Relaxed point defects in NHf2In2 (P63/mmc)

Each is one defect in a periodic cell, named by the atoms that it adds and removes. Nearby atoms may have rearranged, and its site needn't be the most stable one. Unless it was free, the lattice is the bulk crystal's, which may come from another functional.

One interstitial He atom (HeHf28In28N14), relaxed in r2SCAN with the lattice free:
71
Lattice="8.1424 -2.8205 0 1.6283 -8.462 0 0 0 -20.4322" pbc="T T T"
Hf 6.496 -9.396 -19.228
Hf 1.632 -6.59 -19.197
Hf 4.903 -6.569 -19.228
Hf 8.148 -6.603 -19.228
Hf 3.259 -3.761 -19.202
Hf 6.521 -3.756 -19.197
Hf 1.623 -0.939 -19.197
In 8.007 -10.264 -16.79
In 6.516 -7.522 -16.772
In 3.395 -7.443 -16.79
In 8.144 -4.859 -16.791
In 1.65 -4.746 -16.757
In 4.916 -4.663 -16.757
In 3.21 -1.876 -16.757
He 0.003 -0.002 -15.333
In 8.007 -10.264 -13.876
In 6.516 -7.522 -13.893
In 3.395 -7.443 -13.875
In 8.144 -4.859 -13.875
In 1.65 -4.746 -13.908
In 4.916 -4.663 -13.908
In 3.21 -1.876 -13.909
Hf 1.632 -6.59 -11.468
Hf 3.259 -3.762 -11.463
Hf 6.521 -3.756 -11.468
Hf 1.623 -0.939 -11.469
Hf 6.496 -9.396 -11.438
Hf 4.903 -6.569 -11.438
Hf 8.148 -6.603 -11.438
N 4.877 -8.457 -10.202
N 8.144 -8.474 -10.202
N 3.259 -5.642 -10.212
N 6.526 -5.636 -10.202
N 1.63 -2.822 -10.213
N 4.887 -2.821 -10.213
N 0.002 -0.001 -10.216
Hf 8.144 -10.346 -8.974
Hf 3.256 -7.521 -8.974
Hf 6.516 -7.522 -8.962
Hf 1.634 -4.705 -8.97
Hf 4.888 -4.697 -8.97
Hf 8.147 -4.7 -8.974
Hf 3.254 -1.883 -8.97
In 6.515 -9.41 -6.534
In 1.628 -6.583 -6.535
In 4.882 -6.578 -6.535
In 8.151 -6.579 -6.534
In 3.259 -3.762 -6.535
In 6.518 -3.764 -6.535
In 1.631 -0.938 -6.535
In 6.515 -9.41 -3.699
In 1.628 -6.583 -3.699
In 4.882 -6.578 -3.699
In 8.151 -6.579 -3.699
In 3.259 -3.762 -3.698
In 6.518 -3.764 -3.699
In 1.631 -0.938 -3.699
Hf 8.144 -10.346 -1.26
Hf 3.256 -7.521 -1.259
Hf 6.516 -7.522 -1.272
Hf 1.634 -4.705 -1.264
Hf 4.888 -4.697 -1.264
Hf 8.147 -4.7 -1.259
Hf 3.254 -1.883 -1.264
N 4.877 -8.457 -0.031
N 8.144 -8.474 -0.031
N 3.259 -5.642 -0.021
N 6.526 -5.636 -0.031
N 1.63 -2.822 -0.021
N 4.887 -2.821 -0.021
N 0.002 -0.001 -0.017
